Relaxed point defects in HfGeO4 (I41/amd)

Each is one defect in a periodic cell, named by the atoms that it adds and removes. Nearby atoms may have rearranged, and its site needn't be the most stable one. Unless it was free, the lattice is the bulk crystal's, which may come from another functional.

O in place of one Ge atom (Ge15Hf16O65, charge -1, atomic moments summing to 0.9 μB), loosely relaxed in r2SCAN:
96
Lattice="6.671 -6.671 6.2583 6.671 6.671 6.2583 -6.671 -6.671 6.2583" pbc="T T T"
O -1.288 -1.686 2.69
O 1.254 -1.652 2.67
Ge -0.01 -1.647 3.885
Hf 3.359 1.688 3.856
O 3.32 -2.912 4.25
O 3.31 -0.392 4.239
O -0.008 -2.929 5.106
O 0.065 -0.426 5.14
Hf -0.002 -5.016 5.468
Ge 3.355 -1.654 5.469
O 2.039 1.655 5.691
O -4.565 -5.037 5.769
O -2.07 -5.022 5.811
O 2.082 -5.02 5.834
O 4.594 -4.936 5.821
O 4.558 1.654 5.787
O 2.1 -1.696 6.692
O 4.618 -1.692 6.697
Ge -3.346 -5.008 7.023
Hf 0.016 -1.687 7.004
Ge 3.263 1.649 6.979
Hf 6.656 5.149 7.028
Ge 3.358 -5.025 7.059
Hf 6.697 -1.598 7.07
O 6.612 -6.259 7.244
O -0.011 -6.302 7.401
O -0.001 -3.775 7.358
O 6.664 0.432 7.374
O 6.666 2.941 7.359
O 7.146 -3.746 7.598
O -3.304 -3.735 8.24
O 3.307 0.383 8.207
O 3.286 2.899 8.223
O 3.279 -6.295 8.262
O -3.32 -6.249 8.27
O 3.375 -3.764 8.282
Hf 3.323 -8.358 8.601
Hf -3.354 -8.336 8.606
Ge 0.011 -5.026 8.601
Hf 3.348 -1.693 8.594
Ge 6.665 1.712 8.597
O 6.904 -4.002 8.938
O -1.256 -1.713 8.903
O 1.276 -1.743 8.907
O 5.441 -1.683 8.921
O -1.271 -8.408 9.005
O 1.237 -8.434 8.985
O 7.953 -1.531 8.971
O 7.832 -4.854 9.647
O -1.271 -4.997 9.816
O 1.243 -5.003 9.84
O 5.398 1.654 9.812
O 7.919 1.664 9.838
O 5.367 -5.12 9.979
Ge 0.008 -1.76 10.116
Hf 3.315 1.649 10.134
Ge -0.006 -8.456 10.239
Hf 3.388 -5.024 10.183
Ge 6.68 -1.676 10.177
Hf 10.008 1.678 10.193
O 3.335 -9.625 10.502
O 3.293 -7.109 10.501
O 3.348 -2.933 10.52
O 9.98 -2.916 10.486
O 3.367 -0.428 10.475
O 10.042 -0.402 10.531
O 0.01 -0.461 11.275
O -0.01 -7.124 11.399
O -0.025 -2.967 11.372
O 6.666 -2.922 11.414
O 6.642 -0.417 11.404
O 0.025 -9.659 11.555
Ge 3.337 -8.359 11.724
Hf -0.013 -5.002 11.735
Hf 6.571 -5.02 11.665
Ge 3.345 -1.664 11.732
Ge 9.989 -1.674 11.737
Hf 0.008 -11.843 11.851
O 2.047 -5.03 12.082
O 4.557 -5.028 12.156
O 4.606 -8.33 12.933
O 2.08 -1.642 12.944
O 2.098 -8.314 12.974
O 4.588 -1.671 12.984
O 8.724 -1.683 12.961
O 11.24 -1.692 12.958
Ge 3.269 -5.004 13.334
Hf 6.659 -1.71 13.33
O 6.671 -6.303 13.64
O 6.641 -3.777 13.64
O 3.278 -3.736 14.542
O 3.324 -6.259 14.555
Hf 3.347 -8.323 14.859
Ge 6.65 -5.041 14.866
O 5.388 -5.01 16.084
O 7.935 -5.042 16.058

O in place of one Ge atom (Ge15Hf16O65, charge -3, atomic moments summing to 0.9 μB), loosely relaxed in r2SCAN:
96
Lattice="6.671 -6.671 6.2583 6.671 6.671 6.2583 -6.671 -6.671 6.2583" pbc="T T T"
O -1.271 -1.701 2.698
O 1.271 -1.701 2.698
Ge 0 -1.663 3.904
Hf 3.221 1.655 3.928
O 3.318 -0.437 4.25
O 3.344 -2.947 4.285
O 0 -2.936 5.124
O 0 -0.432 5.152
Hf 0.001 -5.002 5.499
Ge 3.331 -1.671 5.49
O -4.54 -5.104 5.777
O 4.542 -5.103 5.779
O -2.058 -5.013 5.844
O 2.059 -5.012 5.845
O 2.068 1.652 5.839
O 4.605 1.643 5.858
O 2.072 -1.681 6.707
O 4.578 -1.597 6.722
Hf 0 -1.657 7.047
Hf 6.671 5.098 7.041
Ge -3.334 -5.033 7.057
Ge 3.336 -5.032 7.057
Hf 6.671 -1.65 7.081
Ge 3.319 1.658 7.052
O 6.671 -6.311 7.31
O 0 -6.293 7.421
O 0.001 -3.768 7.39
O 6.673 0.402 7.399
O 6.672 2.922 7.38
O 5.996 -3.746 7.494
O 7.349 -3.747 7.487
O -3.323 -3.733 8.232
O 3.324 -3.731 8.233
O -3.293 -6.295 8.266
O 3.293 -6.294 8.267
O 3.326 0.398 8.285
O 3.354 2.925 8.277
Hf -3.337 -8.348 8.626
Hf 3.338 -8.347 8.625
Ge 0.001 -5.022 8.637
Hf 3.339 -1.679 8.613
Ge 6.671 1.684 8.613
O -1.264 -8.371 9.01
O 1.264 -8.371 9.011
O -1.277 -1.748 8.95
O 1.277 -1.747 8.95
O 5.409 -1.594 8.974
O 7.93 -1.603 8.971
O 5.35 -4.976 9.797
O 7.993 -4.98 9.797
O 5.41 1.661 9.839
O 7.933 1.66 9.839
O -1.262 -5.01 9.855
O 1.264 -5.01 9.856
Ge 0 -1.739 10.144
Ge -0.001 -8.424 10.236
Hf 3.451 -5.015 10.185
Ge 6.671 -1.637 10.193
Hf 3.307 1.648 10.175
Hf 10.036 1.648 10.177
O 3.326 -9.617 10.543
O 3.356 -7.108 10.507
O 3.342 -2.925 10.512
O 9.999 -2.926 10.513
O 3.357 -0.431 10.515
O 9.984 -0.431 10.515
Hf 6.672 -4.994 11.257
O 0.001 -0.444 11.309
O 0 -7.124 11.429
O 0 -2.948 11.406
O 6.67 -2.886 11.423
O 6.672 -0.387 11.418
O -0.004 -9.643 11.515
Ge 3.34 -8.341 11.748
Hf 0 -5.011 11.734
Ge 3.35 -1.681 11.749
Ge 9.991 -1.682 11.748
Hf 0 -11.84 11.988
O 2.067 -5.028 12.115
O 4.603 -5.019 12.096
O 4.598 -8.353 12.966
O 2.093 -8.267 12.98
O 2.089 -1.679 12.964
O 4.599 -1.678 12.987
O 8.742 -1.678 12.987
O 11.254 -1.678 12.963
Ge 3.353 -5.014 13.31
Hf 6.671 -1.723 13.349
O 6.671 -3.704 13.732
O 6.671 -6.382 13.778
O 3.344 -6.273 14.544
O 3.317 -3.747 14.535
Hf 3.332 -8.351 14.873
Ge 6.671 -5.027 14.869
O 5.374 -5.008 16.053
O 7.967 -5.007 16.054

O in place of one Ge atom (Ge15Hf16O65, charge -5, atomic moments summing to 0.9 μB), loosely relaxed in r2SCAN:
96
Lattice="6.671 -6.671 6.2583 6.671 6.671 6.2583 -6.671 -6.671 6.2583" pbc="T T T"
O -1.214 -1.788 2.711
O 1.333 -1.741 2.701
Ge 0.06 -1.679 3.897
Hf 3.24 1.639 3.892
O 3.369 -0.443 4.227
O 3.364 -2.945 4.251
O 0.071 -2.944 5.131
O 0.045 -0.457 5.151
Hf 0 -5.027 5.494
Ge 3.376 -1.683 5.466
O 2.091 -5.093 5.773
O 4.534 -5.02 5.822
O -4.596 -4.945 5.78
O -2.099 -4.922 5.787
O 4.645 1.664 5.782
O 2.16 1.66 5.916
O 2.124 -1.653 6.699
O 4.638 -1.609 6.673
Ge -3.353 -5.007 7.026
Hf 6.714 -1.758 7.022
Hf 0.049 -1.686 7.044
Hf 6.692 5.106 7.043
Ge 3.255 -5.171 7.129
Ge 3.457 1.695 7.072
O -0.272 -6.27 7.302
O 0.078 -3.77 7.367
O 6.697 0.388 7.37
O 6.747 2.914 7.368
O 6.82 -6.349 7.456
O 6.65 -3.641 7.484
O -3.339 -6.307 8.202
O 3.391 -3.706 8.171
O 3.486 2.998 8.245
O 4.146 -6.264 8.256
O -3.297 -3.752 8.255
O 3.493 0.412 8.27
O 1.927 -5.802 8.388
Hf -3.304 -8.363 8.58
Hf 3.397 -8.211 8.581
Ge 0.22 -5.066 8.608
Hf 3.391 -1.678 8.592
Ge 6.723 1.65 8.586
O -1.239 -8.369 8.949
O 1.284 -8.417 8.907
O -1.211 -1.7 8.922
O 1.311 -1.643 8.968
O 5.438 -1.626 8.955
O 8.006 -1.62 8.951
O -1.166 -5.128 9.77
O 7.984 1.637 9.811
O 5.464 1.687 9.83
O 7.99 -5.041 9.949
Hf 3.195 -5 9.967
O 1.147 -4.387 10.048
O 5.297 -4.872 10.125
Ge 6.723 -1.704 10.135
Hf 3.348 1.712 10.147
Ge 0.045 -8.367 10.161
Ge 0.029 -1.633 10.186
Hf 10.076 1.648 10.187
O 3.368 -9.545 10.48
O 3.288 -7.048 10.475
O 3.402 -2.905 10.459
O 10.03 -2.939 10.508
O 3.373 -0.38 10.529
O 10.103 -0.441 10.478
O 0.151 -7.045 11.315
O 6.672 -0.416 11.342
O 0.013 -9.604 11.4
O 6.811 -2.884 11.423
O 0.037 -0.331 11.36
O -0.179 -2.814 11.47
Hf 6.812 -5.01 11.596
Ge 3.364 -8.303 11.71
Hf 0.021 -4.928 11.698
Ge 3.366 -1.679 11.706
Ge 10.059 -1.678 11.721
O 2.158 -5.052 12.054
O 4.772 -5.036 12.201
Hf -0.049 -11.672 12.334
O 4.638 -8.331 12.923
O 2.107 -1.729 12.923
O 4.619 -1.739 12.936
O 8.802 -1.513 12.949
O 2.138 -8.356 12.957
O 11.281 -1.68 12.967
Ge 3.405 -5.02 13.278
Hf 6.697 -1.656 13.281
O 6.733 -3.716 13.628
O 6.75 -6.317 13.665
O 3.352 -6.294 14.495
O 3.321 -3.756 14.501
Ge 6.714 -4.999 14.837
Hf 3.382 -8.353 14.851
O 8.109 -4.97 15.865
O 5.377 -4.987 15.952

Hf in place of one O atom (Ge16Hf17O63, charge +2), loosely relaxed in r2SCAN:
96
Lattice="6.671 -6.671 6.2583 6.671 6.671 6.2583 -6.671 -6.671 6.2583" pbc="T T T"
O 1.269 -1.854 2.714
O -1.301 -1.652 2.663
Ge -0.021 -1.651 3.911
Hf 3.346 1.685 3.943
O 3.406 -2.931 4.249
O 3.279 -0.409 4.271
O -0.1 -2.901 5.138
O 0.033 -0.364 5.103
Hf -0.06 -4.988 5.448
Ge 3.318 -1.674 5.492
O 2.014 -4.847 5.664
O -4.59 -5.041 5.817
O -2.092 -5.007 5.835
O 4.608 1.664 5.793
O 2.118 1.695 5.877
O 4.586 -5.015 6.066
O 2.053 -1.684 6.728
O 4.57 -1.709 6.725
Ge 3.064 -4.818 7.016
Ge -3.34 -4.986 7.06
Hf 6.672 -1.701 7.056
Hf -0.009 -1.636 7.087
Ge 3.401 1.661 7.064
Hf 6.884 4.698 7.073
O 0.041 -6.219 7.35
O 0.031 -3.699 7.412
O 6.917 -3.702 7.379
O 6.669 0.336 7.358
O 6.54 2.766 7.362
Hf 5.167 -6.51 7.469
O 3.106 -6.303 8.043
O -3.436 -6.23 8.306
O -3.307 -3.72 8.268
O 3.14 -3.706 8.331
O 3.378 0.409 8.285
O 3.348 2.892 8.316
Ge 7.083 -5.183 8.418
Hf -3.315 -8.325 8.627
Ge 0.008 -4.983 8.607
Hf 3.328 -1.63 8.639
Ge 6.623 1.533 8.61
Hf 3.224 -8.435 8.655
O 1.205 -8.368 8.94
O -1.28 -8.238 8.933
O 5.417 -1.689 8.943
O -1.258 -1.565 9.034
O 7.956 -1.631 8.971
O 1.241 -1.505 9.06
O 5.289 -5.317 9.203
O 1.274 -5.055 9.834
O -1.249 -5.01 9.83
O 7.919 1.674 9.755
O 7.91 -4.828 9.943
O 5.397 1.622 9.859
Hf 3.347 -5 10.131
Hf 9.962 1.689 10.07
Ge -0.045 -8.27 10.16
Ge 6.677 -1.695 10.17
Hf 3.326 1.652 10.197
Ge -0.025 -1.529 10.296
O 3.326 -7.093 10.44
O 3.291 -9.603 10.548
O 3.42 -2.943 10.522
O 10.037 -2.909 10.491
O 3.35 -0.415 10.521
O 9.984 -0.354 10.56
O -0.078 -9.523 11.382
O 0.017 -7.053 11.396
O 0.104 -2.912 11.384
O 6.586 -2.938 11.41
O 6.703 -0.413 11.385
Hf 0.047 -11.506 11.705
Ge 3.346 -8.302 11.739
Hf 0.022 -5.036 11.709
Ge 3.411 -1.677 11.731
Ge 9.947 -1.679 11.717
O -0.118 -0.354 11.727
Hf 6.766 -4.982 11.803
O 4.643 -5.034 11.931
O 2.115 -4.983 12.063
O 11.255 -1.715 12.935
O 2.093 -8.281 12.962
O 4.603 -8.29 12.976
O 8.722 -1.798 12.957
O 2.164 -1.667 12.977
O 4.621 -1.6 12.982
Ge 3.421 -4.998 13.232
Hf 6.661 -1.639 13.29
O 6.665 -6.226 13.644
O 6.623 -3.733 13.668
O 3.393 -6.226 14.502
O 3.422 -3.738 14.473
Hf 3.336 -8.315 14.86
Ge 6.637 -4.989 14.896
O 7.918 -5.016 16.101
O 5.406 -5.008 16.167

Hf in place of one O atom (Ge16Hf17O63, charge +4), loosely relaxed in r2SCAN:
96
Lattice="6.671 -6.671 6.2583 6.671 6.671 6.2583 -6.671 -6.671 6.2583" pbc="T T T"
O -1.201 -1.453 2.584
O 1.254 -1.86 2.679
Ge 0.019 -1.627 3.925
Hf 3.356 1.698 3.956
O 3.412 -2.937 4.247
O 3.264 -0.408 4.263
O -0.118 -2.896 5.113
O 0.057 -0.342 5.105
Hf -0.048 -4.989 5.439
Ge 3.318 -1.671 5.488
O 2.047 -4.865 5.635
O -4.554 -5.052 5.789
O -2.073 -5.012 5.833
O 4.622 1.66 5.792
O 2.119 1.713 5.89
O 4.646 -5.059 6.173
O 2.056 -1.694 6.729
O 4.573 -1.739 6.72
Ge 3.04 -4.734 7.002
Hf 6.883 4.64 7.047
Ge -3.319 -4.985 7.06
Hf 6.674 -1.742 7.07
Hf -0.009 -1.631 7.095
Ge 3.411 1.643 7.056
O 0.061 -6.221 7.337
O 6.89 -3.844 7.317
O 0.062 -3.704 7.393
O 6.644 0.305 7.352
O 6.608 2.753 7.354
Hf 5.074 -6.439 7.599
O 3.125 -6.26 8.062
O -3.512 -6.229 8.298
O -3.298 -3.728 8.28
O 3.381 0.412 8.292
O 3.439 2.894 8.299
O 3.097 -3.695 8.357
Ge 7.122 -5.209 8.484
Hf -3.319 -8.321 8.625
Ge 0.002 -4.984 8.591
Hf 3.328 -1.622 8.639
Ge 6.644 1.494 8.604
Hf 3.126 -8.511 8.684
O 1.172 -8.386 8.947
O -1.295 -8.223 8.924
O 5.418 -1.728 8.932
O 7.944 -1.692 8.954
O -1.257 -1.564 9.026
O 1.241 -1.487 9.07
O 5.259 -5.255 9.252
O 1.25 -5.066 9.839
O -1.256 -5.035 9.814
O 5.417 1.63 9.845
O 7.927 1.669 9.751
O 7.91 -4.775 9.978
Hf 9.96 1.688 10.027
Ge -0.086 -8.274 10.165
Hf 3.307 -4.984 10.175
Ge 6.671 -1.707 10.167
Hf 3.372 1.632 10.192
Ge -0.033 -1.52 10.291
O 3.316 -7.111 10.419
O 3.318 -9.604 10.529
O 3.408 -2.939 10.527
O 10.07 -2.897 10.52
O 3.356 -0.415 10.519
O 9.979 -0.347 10.55
O -0.088 -9.548 11.369
O 0.018 -7.083 11.411
O 0.058 -2.902 11.397
O 6.559 -2.923 11.431
O 6.71 -0.411 11.369
Hf 0.138 -11.503 11.618
Ge 3.349 -8.303 11.739
Hf 0.016 -5.073 11.681
Ge 3.402 -1.674 11.728
Ge 9.936 -1.65 11.726
Hf 6.758 -4.962 11.829
O -0.1 -0.349 11.755
O 4.633 -5.044 11.935
O 2.102 -4.989 12.063
O 2.085 -8.332 12.953
O 4.603 -8.289 12.975
O 8.724 -1.804 12.982
O 2.13 -1.709 12.955
O 4.59 -1.565 12.993
O 11.231 -1.587 12.993
Ge 3.414 -5.003 13.23
Hf 6.633 -1.63 13.268
O 6.67 -6.222 13.645
O 6.597 -3.721 13.672
O 3.377 -6.234 14.492
O 3.425 -3.739 14.467
Hf 3.339 -8.324 14.861
Ge 6.63 -4.985 14.884
O 7.94 -4.947 16.072
O 5.428 -5.04 16.185

Hf in place of one O atom (Ge16Hf17O63, charge +6), loosely relaxed in r2SCAN:
96
Lattice="6.671 -6.671 6.2583 6.671 6.671 6.2583 -6.671 -6.671 6.2583" pbc="T T T"
O -1.092 -1.245 2.565
O 1.284 -1.856 2.65
Ge 0.078 -1.634 3.914
Hf 3.359 1.612 3.945
O 3.313 -0.471 4.235
O 3.376 -2.996 4.28
O -0.13 -2.943 5.047
O 0.004 -0.454 5.199
Hf -0.071 -4.972 5.44
Ge 3.294 -1.706 5.482
O -4.545 -4.974 5.727
O 2.003 -4.988 5.67
O -2.08 -5.008 5.841
O 4.617 1.58 5.799
O 2.104 1.732 5.869
O 4.585 -5.114 6.067
O 2.031 -1.665 6.717
O 4.556 -1.72 6.713
Ge 3.04 -4.767 6.993
Hf 6.598 -1.518 6.983
Hf 6.879 4.669 7.023
Ge -3.359 -5.036 7.05
Hf -0.03 -1.644 7.098
Ge 3.392 1.706 7.051
O 6.813 0.401 7.343
O 0.039 -6.205 7.379
O 6.784 -4.702 7.381
O 0.046 -3.696 7.359
O 6.478 2.815 7.365
Hf 5.291 -6.166 7.699
O -3.324 -6.323 8.24
O 3.306 -6.184 8.158
O -3.416 -3.798 8.305
O 3.123 -3.655 8.302
O 3.281 0.477 8.292
O 3.552 2.976 8.27
Hf -3.282 -8.376 8.621
Ge -0.013 -4.934 8.594
Hf 3.249 -1.564 8.628
Ge 6.634 1.582 8.612
Hf 3.24 -8.409 8.68
O 7.66 -2.33 8.826
O 5.376 -1.412 8.875
O -1.229 -8.375 8.968
O 1.242 -8.348 9.014
O -1.283 -1.595 9.048
O 1.2 -1.487 9.039
Ge 6.942 -4.11 9.098
O 5.317 -5.042 9.38
O -1.255 -4.972 9.824
O 1.246 -5.019 9.827
O 7.911 1.683 9.769
O 7.94 -5.279 9.898
O 5.418 1.51 9.858
Hf 9.952 1.638 10.053
Ge -0.029 -8.336 10.229
Hf 3.281 -4.93 10.209
Ge 6.526 -1.64 10.159
Hf 3.374 1.683 10.178
Ge -0.033 -1.507 10.288
O 3.395 -9.55 10.509
O 3.346 -7.064 10.475
O 3.458 -2.877 10.477
O 3.291 -0.375 10.537
O 9.864 -0.438 10.472
O 10.012 -2.936 10.555
O 6.494 -3.29 10.806
O -0.026 -7.053 11.396
O 0.046 -2.885 11.39
O 6.811 -0.543 11.446
Hf 0.151 -11.55 11.51
O -0.058 -9.541 11.531
Hf -0.002 -5.007 11.656
Ge 3.432 -1.651 11.731
O 0.011 -0.329 11.729
Ge 3.33 -8.294 11.764
Hf 6.746 -5.13 11.846
Ge 9.986 -1.645 11.756
O 4.616 -5.063 11.977
O 2.083 -4.902 12.06
O 4.699 -1.669 12.938
O 4.569 -8.353 13.026
O 2.04 -8.347 12.977
O 2.171 -1.75 12.962
O 8.772 -1.755 13.033
O 11.309 -1.419 12.981
Ge 3.379 -5.042 13.25
Hf 6.699 -1.565 13.435
O 6.652 -3.689 13.52
O 6.642 -6.223 13.674
O 3.277 -6.3 14.49
O 3.44 -3.795 14.5
Ge 6.628 -4.894 14.811
Hf 3.376 -8.396 14.881
O 7.94 -4.799 15.996
O 5.437 -5.03 16.122

Hf in place of one O atom (Ge16Hf17O63, charge -2), loosely relaxed in r2SCAN:
96
Lattice="6.671 -6.671 6.2583 6.671 6.671 6.2583 -6.671 -6.671 6.2583" pbc="T T T"
O 0.877 -1.585 2.48
Ge -0.077 -1.655 3.969
Hf 3.372 1.801 3.961
O 2.94 -2.794 4.08
O 3.276 -0.331 4.25
O 0.038 -2.963 5.122
O 0.367 -0.389 5.108
O 4.582 -4.321 5.4
Ge 3.31 -1.671 5.399
Hf 0.112 -5.016 5.454
O -4.607 -5.131 5.772
O -2.04 -5.091 5.773
O 2.161 -4.997 5.78
O 4.603 1.762 5.809
O 2.092 1.704 5.853
O 6.288 -6.512 6.487
O 4.619 -1.743 6.589
Hf 6.66 4.766 6.622
O 2.126 -1.741 6.693
Ge 3.629 -4.953 6.851
Ge -3.311 -5.017 6.975
Hf 6.734 -1.731 7.005
Ge 3.352 1.621 7.049
Hf 0.061 -1.698 7.061
O 0.05 -6.302 7.341
O -0.007 -3.794 7.321
O 6.728 -3.822 7.284
O 6.694 0.346 7.35
O 6.68 2.827 7.282
O 4.979 4.895 7.79
Hf 5.21 -6.492 8.229
O -3.304 -3.758 8.202
O 3.223 -3.832 8.241
O 3.396 0.326 8.224
O -3.468 -6.234 8.252
O 3.289 2.814 8.337
Ge 7.373 -5.088 8.432
Hf 3.323 -1.797 8.536
Hf -3.445 -8.291 8.582
O 3.216 -6.455 8.576
Ge 0.001 -5.024 8.558
Ge 6.661 1.609 8.555
Hf 3.129 -8.506 8.822
O 1.078 -8.425 8.84
O 1.274 -1.753 8.869
O -1.206 -1.675 8.866
O 5.424 -1.722 8.871
O 7.932 -1.7 8.9
O -1.452 -8.365 9.034
O 5.42 -5.158 9.752
O -1.279 -5.087 9.759
O 1.207 -5.032 9.821
O 5.413 1.673 9.786
O 7.911 1.689 9.779
O 7.998 -4.532 9.986
Ge -0.111 -8.281 10.13
O 4.891 -7.875 10.061
Ge 6.678 -1.709 10.103
Hf 9.982 1.715 10.078
Hf 3.237 -5.07 10.192
Ge 0.039 -1.363 10.15
Hf 3.354 1.575 10.159
O 10.041 -2.844 10.419
O 9.954 -0.323 10.425
O 3.4 -2.986 10.493
O 3.334 -0.479 10.459
O 3.178 -9.712 10.608
O 2.668 -7.098 10.738
O 0.021 -3.01 11.178
O 0.177 -9.53 11.329
O 6.745 -0.422 11.319
O -0.102 -7.067 11.379
O 6.549 -2.904 11.382
Hf -0.046 -11.55 11.528
Hf 6.692 -5.024 11.646
Ge 3.376 -8.335 11.733
Hf 0.004 -5.03 11.667
Ge 3.401 -1.714 11.708
Ge 10.441 -1.576 11.71
O 4.59 -5.123 12.009
O 2.056 -4.859 12.06
O 4.666 -8.303 12.91
O 2.072 -1.692 12.887
O 8.95 -1.733 12.942
O 2.142 -8.46 13.023
O 4.622 -1.6 12.96
Hf 6.823 -1.677 13.148
Ge 3.345 -4.99 13.243
O 6.734 -6.277 13.557
O 6.643 -3.745 13.556
O 3.285 -6.249 14.441
O 3.354 -3.712 14.45
Ge 6.71 -5.018 14.753
Hf 3.378 -8.319 14.863
O 5.435 -5.112 15.943
O 7.929 -5.028 16.027

Hf in place of one O atom (Ge16Hf17O63, charge -4), loosely relaxed in r2SCAN:
96
Lattice="6.671 -6.671 6.2583 6.671 6.671 6.2583 -6.671 -6.671 6.2583" pbc="T T T"
O 1.159 -1.78 2.682
Ge -0.093 -1.528 3.913
Hf 3.262 1.724 3.88
O 3.358 -2.938 4.248
O 3.308 -0.407 4.268
O -0.073 -2.876 5.074
O 0.251 -0.342 5.173
O 4.653 -5.675 5.424
Hf 0.095 -4.941 5.451
Ge 3.31 -1.684 5.487
O -4.538 -4.943 5.722
O -2.025 -5.075 5.811
O 2.148 -4.894 5.797
O 2.089 1.668 5.802
O 4.613 1.753 5.838
O 2.052 -1.699 6.709
O 4.557 -1.705 6.729
Hf 6.991 4.618 6.94
Ge -3.334 -5.043 6.991
Ge 3.468 -4.43 7.027
Hf 6.641 -1.821 7.028
Ge 3.327 1.688 7.04
Hf -0.032 -1.631 7.054
Hf 5 -6.705 7.2
O 0.106 -6.226 7.342
O 6.778 -3.877 7.289
O -0.008 -3.731 7.314
O 6.983 2.601 7.293
O 6.609 0.197 7.442
O 5.156 4.487 7.632
O -3.434 -6.292 8.238
O -3.34 -3.78 8.201
O 3.363 0.398 8.24
O 3.311 -6.1 8.26
O 3.138 2.865 8.327
O 2.776 -3.656 8.513
Ge 6.58 -5.196 8.586
Ge -0.018 -4.96 8.567
Ge 6.693 1.482 8.601
Hf -3.294 -8.361 8.673
Hf 3.329 -8.371 8.655
Hf 3.183 -1.655 8.694
O -1.341 -1.845 8.8
O 7.847 -1.825 8.848
O 1.209 -8.389 8.885
O 1.144 -1.553 8.912
O -1.285 -8.267 8.96
O 5.327 -1.752 8.997
O 5.034 -7.597 9.644
O -1.324 -5.027 9.754
O 7.892 -4.903 9.819
O 5.405 1.701 9.771
O 7.929 1.674 9.829
O 1.151 -5.059 9.866
O 5.384 -4.679 9.895
Ge -0.009 -8.295 10.149
Hf 3.291 -4.979 10.149
Ge 6.668 -1.681 10.129
Hf 10.013 1.539 10.145
Ge -0.218 -1.272 10.163
Hf 3.34 1.685 10.16
O 9.676 -0.5 10.3
O 3.387 -9.607 10.531
O 2.83 -7.043 10.521
O 9.949 -2.941 10.451
O 3.298 -0.393 10.535
O 3.344 -2.9 10.595
O 0.045 -2.867 11.309
O 6.752 -0.358 11.304
O -0.009 -9.577 11.357
O -0.072 -7.073 11.399
O 6.797 -2.858 11.418
Hf -0.028 -11.689 11.619
Ge 10.31 -1.594 11.643
Ge 3.291 -8.267 11.674
Hf -0.001 -4.999 11.653
Hf 6.664 -4.946 11.679
Ge 3.532 -1.634 11.765
O 2.092 -4.981 12.012
O 4.596 -5.042 12.068
O 0.279 -0.175 12.503
O 4.591 -8.193 12.831
O 2.063 -8.414 12.933
O 8.938 -1.703 12.928
O 4.82 -1.574 12.921
O 2.369 -1.806 13.059
Hf 6.879 -1.623 13.228
Ge 3.322 -4.974 13.268
O 6.593 -6.223 13.628
O 6.746 -3.705 13.574
O 3.298 -6.264 14.45
O 3.366 -3.747 14.519
Hf 3.281 -8.376 14.802
Ge 6.692 -4.945 14.809
O 5.41 -4.74 15.967
O 7.923 -5.086 16.063

Hf in place of one O atom (Ge16Hf17O63, charge +3, atomic moments summing to 0.8 μB), loosely relaxed in r2SCAN:
96
Lattice="6.671 -6.671 6.2583 6.671 6.671 6.2583 -6.671 -6.671 6.2583" pbc="T T T"
O 1.241 -1.822 2.696
O -1.31 -1.565 2.665
Ge -0.028 -1.639 3.92
Hf 3.356 1.688 3.949
O 3.402 -2.935 4.245
O 3.273 -0.41 4.269
O -0.103 -2.9 5.13
O 0.037 -0.354 5.109
Hf -0.043 -4.986 5.451
Ge 3.31 -1.677 5.489
O 2.048 -4.86 5.663
O -4.568 -5.046 5.804
O -2.078 -5.014 5.834
O 4.615 1.665 5.792
O 2.12 1.697 5.884
O 4.65 -5.058 6.127
O 2.052 -1.688 6.73
O 4.569 -1.727 6.718
Ge 3.083 -4.82 7.018
Hf 6.884 4.678 7.044
Ge -3.323 -4.989 7.061
Hf 6.668 -1.701 7.061
Hf -0.012 -1.634 7.087
Ge 3.408 1.644 7.061
O 0.061 -6.218 7.346
O 6.893 -3.744 7.334
O 0.039 -3.699 7.405
O 6.66 0.333 7.359
O 6.56 2.768 7.364
Hf 5.172 -6.516 7.506
O 3.155 -6.325 8.046
O -3.459 -6.231 8.304
O -3.309 -3.725 8.271
O 3.125 -3.722 8.339
O 3.385 0.402 8.29
O 3.384 2.882 8.313
Ge 7.084 -5.143 8.461
Hf -3.326 -8.322 8.626
Ge 0.01 -4.98 8.602
Hf 3.325 -1.638 8.634
Ge 6.633 1.528 8.611
Hf 3.171 -8.483 8.675
O 1.185 -8.368 8.945
O -1.294 -8.225 8.925
O 5.416 -1.704 8.936
O 7.946 -1.653 8.963
O -1.262 -1.56 9.026
O 1.24 -1.494 9.059
O 5.289 -5.296 9.218
O 1.269 -5.065 9.836
O -1.247 -5.016 9.825
O 7.923 1.676 9.761
O 5.41 1.628 9.86
O 7.914 -4.8 9.965
Hf 9.96 1.686 10.049
Hf 3.335 -5.001 10.15
Ge -0.072 -8.253 10.158
Ge 6.671 -1.697 10.169
Hf 3.356 1.635 10.195
Ge -0.031 -1.517 10.285
O 3.303 -7.101 10.441
O 3.289 -9.609 10.543
O 3.415 -2.946 10.519
O 10.045 -2.905 10.5
O 3.349 -0.42 10.518
O 9.982 -0.352 10.561
O -0.077 -9.527 11.361
O 0.007 -7.059 11.408
O 0.088 -2.9 11.38
O 6.573 -2.932 11.416
O 6.707 -0.411 11.381
Hf 0.112 -11.484 11.645
Ge 3.34 -8.305 11.741
Hf 0.02 -5.042 11.701
Ge 3.409 -1.683 11.726
Ge 9.936 -1.671 11.723
O -0.112 -0.336 11.725
Hf 6.764 -4.974 11.819
O 4.638 -5.038 11.934
O 2.108 -4.982 12.064
O 2.083 -8.302 12.961
O 4.599 -8.294 12.975
O 8.719 -1.813 12.971
O 2.153 -1.685 12.965
O 11.242 -1.678 12.957
O 4.608 -1.59 12.984
Ge 3.416 -5 13.231
Hf 6.646 -1.632 13.278
O 6.666 -6.222 13.646
O 6.613 -3.725 13.669
O 3.387 -6.229 14.499
O 3.417 -3.738 14.471
Hf 3.333 -8.32 14.86
Ge 6.632 -4.984 14.888
O 7.929 -4.976 16.087
O 5.419 -5.011 16.177
